Relaxed point defects in NbN (P-6m2)

Each is one defect in a periodic cell, named by the atoms that it adds and removes. Nearby atoms may have rearranged, and its site needn't be the most stable one. Unless it was free, the lattice is the bulk crystal's, which may come from another functional.

One interstitial Be atom (BeN36Nb36), relaxed in r2SCAN with the lattice free:
73
Lattice="-4.438 -7.6869 0 8.876 0 0 0 0 11.5536" pbc="T T T"
Nb 4.439 -7.627 0.05
Nb 0.001 -5.128 0.003
Nb 1.533 -2.594 0.05
Nb 7.344 -2.594 0.05
Nb 2.962 0.001 0.003
Nb 5.915 0.001 0.003
N -1.474 -5.982 1.438
N 1.475 -5.982 1.438
N 4.439 -0.849 1.438
N 4.439 -5.967 1.452
N 0.001 -3.424 1.454
N 2.97 -3.424 1.452
N 5.907 -3.424 1.452
N 1.486 -0.851 1.454
N 7.391 -0.851 1.454
Nb -2.957 -5.126 2.889
Nb 0.001 -5.126 2.887
Nb 2.958 -5.126 2.889
Nb -1.479 -2.563 2.896
Nb 1.48 -2.563 2.896
Nb 4.439 -2.561 2.889
Nb 0.001 0 2.896
Nb 2.96 0 2.887
Nb 5.917 0 2.887
N -1.478 -5.98 4.327
N 1.479 -5.98 4.327
N 4.439 -5.977 4.327
N 0.001 -3.42 4.327
N 2.961 -3.418 4.327
N 5.916 -3.418 4.327
N 1.482 -0.854 4.327
N 4.439 -0.854 4.327
N 7.395 -0.854 4.327
Nb -2.957 -5.126 5.765
Nb 0.001 -5.126 5.767
Nb 2.958 -5.126 5.765
Nb -1.479 -2.563 5.759
Nb 1.48 -2.563 5.759
Nb 4.439 -2.561 5.765
Nb 0.001 0 5.759
Nb 2.96 0 5.767
Nb 5.917 0 5.767
N -1.474 -5.982 7.217
N 1.475 -5.982 7.217
N 4.439 -5.967 7.203
N 0.001 -3.424 7.2
N 2.97 -3.424 7.203
N 5.907 -3.424 7.203
N 1.486 -0.851 7.2
N 7.391 -0.851 7.2
N 4.439 -0.849 7.217
Nb 4.439 -7.627 8.605
Nb 1.533 -2.594 8.605
Nb 7.344 -2.594 8.605
Nb -2.956 -5.127 8.657
Nb 0.001 -5.128 8.652
Nb 2.957 -5.127 8.657
Nb 4.439 -2.56 8.657
Nb 2.962 0.001 8.652
Nb 5.915 0.001 8.652
N -1.472 -5.983 10.104
N 1.473 -5.983 10.104
N 4.439 -5.98 10.104
N 0.001 -3.385 10.104
N 2.959 -3.417 10.104
N 5.918 -3.417 10.104
Be 0.001 -1.709 10.104
N 1.452 -0.871 10.104
N 7.425 -0.871 10.104
N 4.439 -0.847 10.104
Nb -2.956 -5.127 11.551
Nb 2.957 -5.127 11.551
Nb 4.439 -2.56 11.551
